Relaxed structures: Fm-3m LiBr(100) on P6/mmm Li3N(11-20)

5 cells of LiBr(100) on 3 of Li3N(11-20), with [011] along [0001]; the film is strained by +0.1% and −2.5% in the plane and +1.0% along its normal. The learned potential PET-MAD placed the film on the substrate, for up to three pairs of terminations. DFT then relaxed up to 6 Å on each side of the interface, with the rest of the substrate held and the rest of the film rigid, and the same atoms of each slab alone.

The interface (35 Br, 152 Li and 39 N atoms), relaxed in r2SCAN+rVV10:
226
Lattice="3.8532 0 0 0 18.7613 0 0 0 56" pbc="T T F"
Li 3.845 6.25 7.504
Li 3.845 12.504 7.504
Li 3.845 18.758 7.504
Li 1.927 1.849 7.556
Li 1.918 4.396 7.553
Li 1.927 8.102 7.556
Li 1.918 10.65 7.553
Li 1.927 14.356 7.556
Li 1.918 16.904 7.553
N 1.915 6.251 7.789
N 1.915 12.505 7.789
N 1.915 18.759 7.789
N 1.921 3.124 9.255
Li 3.847 3.122 9.285
N 1.921 9.377 9.255
Li 3.847 9.376 9.285
N 1.921 15.631 9.255
Li 3.847 15.63 9.285
Li 1.908 1.026 9.435
Li 1.926 5.22 9.436
Li 1.908 7.28 9.435
Li 1.926 11.474 9.436
Li 1.908 13.534 9.435
Li 1.926 17.727 9.436
N 1.921 0 11.22
Li 1.931 2.086 11.18
Li 1.918 4.163 11.181
N 1.921 6.253 11.22
Li 3.849 6.25 11.191
Li 1.931 8.339 11.18
Li 1.918 10.416 11.181
N 1.921 12.507 11.22
Li 3.849 12.504 11.191
Li 1.931 14.593 11.18
Li 1.918 16.67 11.181
Li 3.849 18.758 11.191
Li 1.927 1.042 12.96
Li 0 3.127 12.96
N 1.927 3.127 12.96
Li 1.927 5.212 12.96
Li 1.927 7.296 12.96
Li 0 9.381 12.96
N 1.927 9.381 12.96
Li 1.927 11.465 12.96
Li 1.927 13.55 12.96
Li 0 15.634 12.96
N 1.927 15.634 12.96
Li 1.927 17.719 12.96
Li 0 0 14.765
N 1.927 0 14.765
Li 1.927 2.085 14.765
Li 1.927 4.169 14.765
Li 0 6.254 14.765
N 1.927 6.254 14.765
Li 1.927 8.338 14.765
Li 1.927 10.423 14.765
Li 0 12.508 14.765
N 1.927 12.508 14.765
Li 1.927 14.592 14.765
Li 1.927 16.677 14.765
Li 1.927 1.042 16.571
Li 0 3.127 16.571
N 1.927 3.127 16.571
Li 1.927 5.212 16.571
Li 1.927 7.296 16.571
Li 0 9.381 16.571
N 1.927 9.381 16.571
Li 1.927 11.465 16.571
Li 1.927 13.55 16.571
Li 0 15.634 16.571
N 1.927 15.634 16.571
Li 1.927 17.719 16.571
Li 0 0 18.376
N 1.927 0 18.376
Li 1.927 2.085 18.376
Li 1.927 4.169 18.376
Li 0 6.254 18.376
N 1.927 6.254 18.376
Li 1.927 8.338 18.376
Li 1.927 10.423 18.376
Li 0 12.508 18.376
N 1.927 12.508 18.376
Li 1.927 14.592 18.376
Li 1.927 16.677 18.376
Li 1.927 1.042 20.181
Li 0 3.127 20.181
N 1.927 3.127 20.181
Li 1.927 5.212 20.181
Li 1.927 7.296 20.181
Li 0 9.381 20.181
N 1.927 9.381 20.181
Li 1.927 11.465 20.181
Li 1.927 13.55 20.181
Li 0 15.634 20.181
N 1.927 15.634 20.181
Li 1.927 17.719 20.181
Li 0 0 21.987
N 1.927 0 21.987
Li 1.927 2.085 21.987
Li 1.927 4.169 21.987
Li 0 6.254 21.987
N 1.927 6.254 21.987
Li 1.927 8.338 21.987
Li 1.927 10.423 21.987
Li 0 12.508 21.987
N 1.927 12.508 21.987
Li 1.927 14.592 21.987
Li 1.927 16.677 21.987
Li 1.927 1.042 23.792
Li 0 3.127 23.792
N 1.927 3.127 23.792
Li 1.927 5.212 23.792
Li 1.927 7.296 23.792
Li 0 9.381 23.792
N 1.927 9.381 23.792
Li 1.927 11.465 23.792
Li 1.927 13.55 23.792
Li 0 15.634 23.792
N 1.927 15.634 23.792
Li 1.927 17.719 23.792
Li 0.008 0.016 25.572
Li 1.959 2.101 25.577
Li 1.893 4.15 25.577
Li 3.85 6.237 25.569
N 1.923 6.258 25.552
Li 1.962 8.328 25.6
Li 1.906 10.412 25.598
N 1.918 12.504 25.575
Li 3.844 12.494 25.597
Li 1.919 14.579 25.607
Li 1.936 16.676 25.591
N 1.935 18.746 25.554
Li 1.938 1.071 27.337
Li 2.003 5.188 27.327
Li 1.849 7.245 27.347
Li 1.913 17.77 27.337
N 1.951 3.12 27.369
Li 1.925 11.439 27.387
Li 1.904 13.519 27.386
Li 0.023 3.117 27.47
N 1.925 9.348 27.501
Li 3.853 9.354 27.497
N 1.917 15.634 27.543
Li 3.844 15.629 27.519
N 1.933 0.035 29.051
Li 0.006 0.088 29.143
N 1.957 6.193 29.06
N 1.886 12.477 29.073
Li 1.948 1.995 29.204
Li 1.933 4.211 29.151
Li 0.031 6.159 29.163
Li 2.043 8.118 29.194
Li 3.817 12.457 29.163
Li 1.943 16.889 29.169
Li 1.875 10.543 29.275
Li 1.888 14.387 29.274
Br 0.025 3.072 30.665
Li 1.921 0.211 30.981
Li 1.945 5.866 30.965
Li 1.915 12.443 31.03
Br 3.702 10.147 31.294
Br 3.83 14.272 31.737
Br 3.844 17.827 32.201
Br 0.007 6.715 32.331
Li 1.875 8.562 32.416
Li 1.909 15.992 32.474
Br 1.901 12.252 34.739
Br 1.912 1.047 34.889
Br 1.916 4.716 34.935
Li 3.842 6.471 34.921
Br 1.907 8.608 34.923
Li 3.832 14.073 34.907
Br 1.909 15.964 34.944
Li 3.838 18.041 34.881
Li 3.84 2.888 35.024
Li 3.828 10.453 35.056
Li 1.909 1.011 37.655
Br 3.836 2.887 37.655
Li 1.909 4.763 37.655
Br 3.836 6.639 37.655
Li 1.909 8.515 37.655
Br 3.836 10.392 37.655
Li 1.909 12.268 37.655
Br 3.836 14.144 37.655
Li 1.909 16.02 37.655
Br 3.836 17.896 37.655
Br 1.909 1.011 40.403
Li 3.836 2.887 40.403
Br 1.909 4.763 40.403
Li 3.836 6.639 40.403
Br 1.909 8.515 40.403
Li 3.836 10.392 40.403
Br 1.909 12.268 40.403
Li 3.836 14.144 40.403
Br 1.909 16.02 40.403
Li 3.836 17.896 40.403
Li 1.909 1.011 43.151
Br 3.836 2.887 43.151
Li 1.909 4.763 43.151
Br 3.836 6.639 43.151
Li 1.909 8.515 43.151
Br 3.836 10.392 43.151
Li 1.909 12.268 43.151
Br 3.836 14.144 43.151
Li 1.909 16.02 43.151
Br 3.836 17.896 43.151
Br 1.914 1.008 45.853
Li 3.848 2.894 45.94
Br 1.914 4.761 45.853
Li 3.848 6.646 45.94
Br 1.914 8.513 45.853
Li 3.848 10.398 45.94
Br 1.914 12.265 45.853
Li 3.848 14.15 45.94
Br 1.914 16.017 45.853
Li 3.848 17.903 45.94
Li 1.908 1.012 48.424
Li 1.908 4.764 48.424
Li 1.908 8.516 48.424
Li 1.908 12.268 48.424
Li 1.908 16.021 48.424
Br 3.834 2.883 48.667
Br 3.834 6.635 48.667
Br 3.834 10.388 48.667
Br 3.834 14.14 48.667
Br 3.834 17.892 48.667

The strained slab of Fm-3m LiBr(100) alone (35 Br and 35 Li atoms), relaxed in r2SCAN+rVV10:
70
Lattice="3.8532 0 0 0 18.7613 0 0 0 30.24" pbc="T T F"
Br 3.84 2.837 6.85
Br 3.82 6.592 6.862
Br 3.833 10.345 6.853
Br 3.832 14.097 6.854
Br 3.836 17.848 6.852
Li 1.908 0.961 7.105
Li 1.918 4.716 7.107
Li 1.902 8.477 7.108
Li 1.903 12.227 7.106
Li 1.905 15.977 7.108
Li 3.832 2.849 9.566
Li 3.829 6.599 9.56
Li 3.828 10.352 9.569
Li 3.83 14.104 9.571
Li 3.83 17.858 9.575
Br 1.907 0.966 9.675
Br 1.904 4.717 9.674
Br 1.903 8.471 9.674
Br 1.904 12.222 9.674
Br 1.907 15.974 9.674
Li 1.904 0.968 12.378
Br 3.83 2.844 12.378
Li 1.904 4.72 12.378
Br 3.83 6.596 12.378
Li 1.904 8.472 12.378
Br 3.83 10.348 12.378
Li 1.904 12.224 12.378
Br 3.83 14.1 12.378
Li 1.904 15.977 12.378
Br 3.83 17.853 12.378
Br 1.904 0.968 15.126
Li 3.83 2.844 15.126
Br 1.904 4.72 15.126
Li 3.83 6.596 15.126
Br 1.904 8.472 15.126
Li 3.83 10.348 15.126
Br 1.904 12.224 15.126
Li 3.83 14.1 15.126
Br 1.904 15.977 15.126
Li 3.83 17.853 15.126
Li 1.904 0.968 17.874
Br 3.83 2.844 17.874
Li 1.904 4.72 17.874
Br 3.83 6.596 17.874
Li 1.904 8.472 17.874
Br 3.83 10.348 17.874
Li 1.904 12.224 17.874
Br 3.83 14.1 17.874
Li 1.904 15.977 17.874
Br 3.83 17.853 17.874
Br 1.908 0.965 20.576
Br 1.908 4.717 20.576
Br 1.908 8.47 20.576
Br 1.908 12.222 20.576
Br 1.908 15.974 20.576
Li 3.843 2.85 20.662
Li 3.843 6.603 20.662
Li 3.843 10.355 20.662
Li 3.843 14.107 20.662
Li 3.843 17.859 20.662
Li 1.902 0.968 23.146
Li 1.902 4.72 23.146
Li 1.902 8.473 23.146
Li 1.902 12.225 23.146
Li 1.902 15.977 23.146
Br 3.829 2.84 23.39
Br 3.829 6.592 23.39
Br 3.829 10.344 23.39
Br 3.829 14.096 23.39
Br 3.829 17.849 23.39
